Relaxed structures: Pnma PtGe(101) on R-3m Bi2Te3(0001)

2 cells of PtGe(101) on 4 of Bi2Te3(0001), with [010] along [10-10]; the film is strained by +4.8% and +2.5% in the plane and −2.7% along its normal. The learned potential PET-MAD placed the film on the substrate, for up to three pairs of terminations. DFT then relaxed up to 6 Å on each side of the interface, with the rest of the substrate held and the rest of the film rigid, and the same atoms of each slab alone.

The interface (24 Bi, 24 Ge, 24 Pt and 36 Te atoms), relaxed in r2SCAN+rVV10:
108
Lattice="0 7.6092 0 -8.7864 0 0 0 0 56" pbc="T T F"
Te -8.779 0.005 7.262
Te -4.386 0.005 7.262
Te -6.583 3.81 7.262
Te -2.189 3.81 7.262
Bi -6.583 1.273 8.969
Bi -2.19 1.273 8.969
Bi -8.78 5.078 8.969
Bi -4.386 5.078 8.969
Te -8.783 2.54 11.033
Te -4.39 2.54 11.033
Te -6.586 6.345 11.033
Te -2.193 6.345 11.033
Bi -4.393 0 13.069
Bi 0 0 13.069
Bi -6.59 3.805 13.069
Bi -2.197 3.805 13.069
Te -6.59 1.268 14.788
Te -2.197 1.268 14.788
Te -4.393 5.073 14.788
Te 0 5.073 14.788
Te -4.393 2.536 17.801
Te 0 2.536 17.801
Te -6.59 6.341 17.801
Te -2.197 6.341 17.801
Bi -4.393 0 19.52
Bi 0 0 19.52
Bi -6.59 3.805 19.52
Bi -2.197 3.805 19.52
Te -6.59 1.268 21.558
Te -2.197 1.268 21.558
Te -4.393 5.073 21.558
Te 0 5.073 21.558
Bi -4.393 2.536 23.597
Bi 0 2.536 23.597
Bi -6.59 6.341 23.597
Bi -2.197 6.341 23.597
Te -4.393 0 25.316
Te 0 0 25.316
Te -6.59 3.805 25.316
Te -2.197 3.805 25.316
Te -6.59 1.268 28.328
Te -2.197 1.268 28.328
Te -4.393 5.073 28.328
Te 0 5.073 28.328
Bi -4.393 2.536 30.047
Bi 0 2.536 30.047
Bi -6.59 6.341 30.047
Bi -2.197 6.341 30.047
Te -4.452 0.02 32.104
Te -6.56 3.841 32.11
Te -2.125 3.755 32.101
Te -0.07 7.598 32.108
Bi -6.696 1.392 34.099
Bi -4.209 5.138 34.109
Bi -2.216 1.168 34.173
Bi -0.07 5.039 34.156
Te -6.422 6.355 35.684
Te -4.518 2.552 35.803
Te -0.285 2.54 36.055
Te -1.947 6.312 36.243
Pt -1.2 0.528 38.221
Pt -5.708 2.471 38.244
Pt -1.247 4.37 38.216
Ge -7.411 0.604 38.303
Ge -7.406 4.338 38.319
Pt -5.746 6.277 38.257
Ge -3.839 0.556 38.817
Ge -3.845 4.377 38.8
Ge -1.605 2.452 39.714
Ge -1.569 6.255 39.757
Ge -6.715 2.46 40.531
Ge -6.742 6.269 40.541
Pt -4.121 2.471 40.615
Pt -4.135 6.267 40.59
Pt -8.494 0.569 40.656
Pt -8.492 4.361 40.655
Pt -5.915 0.547 42.197
Ge -3.329 0.564 42.242
Pt -1.553 2.468 42.171
Pt -5.911 4.356 42.198
Ge -3.324 4.367 42.246
Pt -1.557 6.273 42.194
Ge -8.545 0.571 43.054
Ge -8.545 4.376 43.054
Ge -6.166 2.452 43.827
Ge -6.166 6.256 43.827
Pt -4.375 0.573 44.634
Ge -2.618 2.471 44.628
Pt -4.375 4.378 44.634
Ge -2.618 6.275 44.628
Pt -0.077 2.467 44.67
Pt -0.077 6.272 44.67
Pt -6.44 2.477 46.234
Pt -6.44 6.282 46.234
Ge -8.123 0.571 46.332
Pt -1.987 0.557 46.308
Ge -8.123 4.375 46.332
Pt -1.987 4.361 46.308
Ge -4.494 0.574 47.112
Ge -4.494 4.378 47.112
Ge -2.169 2.471 48.175
Ge -2.169 6.275 48.175
Pt -0.234 0.588 48.548
Pt -4.74 2.477 48.524
Pt -0.234 4.392 48.548
Pt -4.74 6.282 48.524
Ge -7.36 2.488 48.766
Ge -7.36 6.293 48.766

The strained slab of Pnma PtGe(101) alone (24 Ge and 24 Pt atoms), relaxed in r2SCAN+rVV10:
48
Lattice="0 7.6092 0 -8.7864 0 0 0 0 24" pbc="T T F"
Ge -7.503 0.56 6.687
Ge -7.503 4.364 6.687
Pt -5.899 2.461 6.853
Pt -5.899 6.266 6.854
Pt -1.294 0.562 6.957
Pt -1.294 4.367 6.957
Ge -3.893 0.566 7.355
Ge -3.893 4.37 7.355
Ge -1.653 2.465 8.322
Ge -1.653 6.269 8.322
Ge -6.747 2.47 9.104
Ge -6.747 6.274 9.104
Pt -8.4 0.572 9.241
Pt -4.183 2.468 9.184
Pt -8.4 4.376 9.241
Pt -4.183 6.272 9.184
Pt -5.951 0.555 10.797
Ge -3.377 0.567 10.799
Pt -1.586 2.473 10.773
Pt -5.951 4.36 10.797
Ge -3.377 4.372 10.799
Pt -1.586 6.278 10.772
Ge -8.637 0.577 11.617
Ge -8.637 4.382 11.617
Ge -6.258 2.457 12.39
Ge -6.258 6.262 12.39
Pt -4.467 0.579 13.197
Ge -2.71 2.476 13.191
Pt -0.169 2.473 13.233
Pt -4.467 4.383 13.197
Ge -2.71 6.281 13.191
Pt -0.169 6.277 13.233
Pt -6.532 2.483 14.797
Pt -6.532 6.287 14.797
Ge -8.216 0.576 14.895
Pt -2.079 0.562 14.871
Ge -8.216 4.381 14.895
Pt -2.079 4.367 14.871
Ge -4.587 0.58 15.675
Ge -4.587 4.384 15.675
Ge -2.261 2.476 16.738
Ge -2.261 6.281 16.738
Pt -0.326 0.594 17.111
Pt -4.832 2.483 17.087
Pt -0.326 4.398 17.111
Pt -4.832 6.287 17.087
Ge -7.452 2.494 17.329
Ge -7.452 6.298 17.329

The interface (24 Bi, 24 Ge, 24 Pt and 36 Te atoms), relaxed in r2SCAN+rVV10:
108
Lattice="0 7.6092 0 -8.7864 0 0 0 0 56" pbc="T T F"
Te -8.779 0.005 7.043
Te -4.386 0.005 7.043
Te -6.583 3.81 7.043
Te -2.189 3.81 7.043
Bi -6.583 1.273 8.75
Bi -2.19 1.273 8.75
Bi -8.78 5.078 8.75
Bi -4.386 5.078 8.75
Te -8.783 2.54 10.815
Te -4.39 2.54 10.815
Te -6.586 6.345 10.815
Te -2.193 6.345 10.815
Bi -4.393 0 12.851
Bi 0 0 12.851
Bi -6.59 3.805 12.851
Bi -2.197 3.805 12.851
Te -6.59 1.268 14.57
Te -2.197 1.268 14.57
Te -4.393 5.073 14.57
Te 0 5.073 14.57
Te -4.393 2.536 17.582
Te 0 2.536 17.582
Te -6.59 6.341 17.582
Te -2.197 6.341 17.582
Bi -4.393 0 19.301
Bi 0 0 19.301
Bi -6.59 3.805 19.301
Bi -2.197 3.805 19.301
Te -6.59 1.268 21.34
Te -2.197 1.268 21.34
Te -4.393 5.073 21.34
Te 0 5.073 21.34
Bi -4.393 2.536 23.378
Bi 0 2.536 23.378
Bi -6.59 6.341 23.378
Bi -2.197 6.341 23.378
Te -4.393 0 25.097
Te 0 0 25.097
Te -6.59 3.805 25.097
Te -2.197 3.805 25.097
Te -6.59 1.268 28.11
Te -2.197 1.268 28.11
Te -4.393 5.073 28.11
Te 0 5.073 28.11
Bi -4.393 2.536 29.829
Bi 0 2.536 29.829
Bi -6.59 6.341 29.829
Bi -2.197 6.341 29.829
Te -8.727 0.03 31.915
Te -6.626 3.801 31.88
Te -2.262 3.808 31.888
Te -4.303 7.593 31.863
Bi -6.446 1.24 33.877
Bi -2.246 1.248 33.942
Bi -4.425 5.026 33.946
Bi -0.093 5.158 33.894
Te -8.604 2.536 35.512
Te -6.72 6.333 35.604
Te -2.462 6.37 35.822
Te -4.16 2.569 35.907
Pt -3.353 0.567 37.877
Pt -3.355 4.307 37.896
Ge -0.74 4.42 38.044
Ge -0.686 0.511 38.088
Pt -7.929 2.483 38.116
Pt -7.878 6.25 38.093
Ge -5.896 0.565 38.375
Ge -5.915 4.362 38.399
Ge -3.635 6.27 39.606
Ge -3.608 2.456 39.7
Pt -6.108 2.457 40.127
Pt -6.083 6.282 40.146
Pt -1.949 0.53 40.22
Pt -1.945 4.411 40.225
Ge -0.07 2.468 40.531
Ge -0.013 6.264 40.531
Ge -6.466 0.563 41.733
Ge -6.477 4.37 41.72
Pt -0.245 0.569 42.305
Pt -0.254 4.357 42.314
Ge -3.037 0.56 42.421
Ge -3.035 4.369 42.425
Pt -4.796 2.471 42.533
Pt -4.789 6.264 42.546
Pt -2.465 2.467 44.064
Pt -2.465 6.272 44.064
Pt -6.96 0.568 44.159
Ge -8.69 2.462 44.179
Pt -6.96 4.373 44.159
Ge -8.69 6.267 44.179
Ge -5.148 2.465 44.905
Ge -5.148 6.27 44.905
Ge -2.774 0.566 45.753
Ge -2.774 4.37 45.753
Pt -5.326 0.562 46.495
Pt -1.032 2.474 46.491
Pt -5.326 4.367 46.495
Pt -1.032 6.279 46.491
Ge -7.994 0.566 46.564
Ge -7.994 4.37 46.564
Pt -7.237 2.466 47.892
Pt -7.237 6.271 47.892
Pt -2.94 0.563 48.169
Pt -2.94 4.367 48.169
Ge -4.739 2.462 48.308
Ge -4.739 6.267 48.308
Ge -1.304 2.459 48.96
Ge -1.304 6.264 48.96

The strained slab of Pnma PtGe(101) alone (24 Ge and 24 Pt atoms), relaxed in r2SCAN+rVV10:
48
Lattice="0 7.6092 0 -8.7864 0 0 0 0 25.6" pbc="T T F"
Ge -1.927 4.372 7.116
Ge -0.92 0.567 7.2
Ge -6.822 4.371 7.838
Ge -7.064 0.563 7.855
Pt -0.038 2.842 7.93
Pt -0.038 5.903 7.933
Pt -4.375 4.372 8.128
Pt -4.652 0.562 8.369
Ge -3.732 2.481 9.534
Ge -3.727 6.258 9.539
Pt -2.03 0.567 9.583
Pt -6.407 2.462 9.669
Pt -1.955 4.369 9.694
Pt -6.402 6.269 9.671
Ge -0.163 2.462 10.33
Ge -0.16 6.267 10.334
Ge -6.596 0.562 11.255
Ge -6.597 4.366 11.25
Ge -3.048 0.564 11.918
Ge -3.047 4.368 11.941
Pt -0.499 0.559 11.988
Pt -4.768 2.468 11.976
Pt -0.457 4.362 12.029
Pt -4.767 6.27 11.978
Pt -2.437 2.466 13.589
Pt -2.437 6.27 13.589
Pt -6.932 0.567 13.685
Ge -8.662 2.461 13.705
Pt -6.932 4.371 13.685
Ge -8.662 6.266 13.705
Ge -5.12 2.464 14.43
Ge -5.12 6.268 14.43
Ge -2.745 0.564 15.279
Ge -2.745 4.369 15.279
Pt -5.297 0.561 16.02
Pt -1.003 2.473 16.017
Pt -5.297 4.365 16.02
Pt -1.003 6.277 16.017
Ge -7.965 0.564 16.09
Ge -7.965 4.369 16.09
Pt -7.208 2.465 17.418
Pt -7.208 6.269 17.418
Pt -2.912 0.561 17.695
Pt -2.912 4.366 17.695
Ge -4.71 2.461 17.833
Ge -4.71 6.265 17.833
Ge -1.276 2.458 18.485
Ge -1.276 6.263 18.485
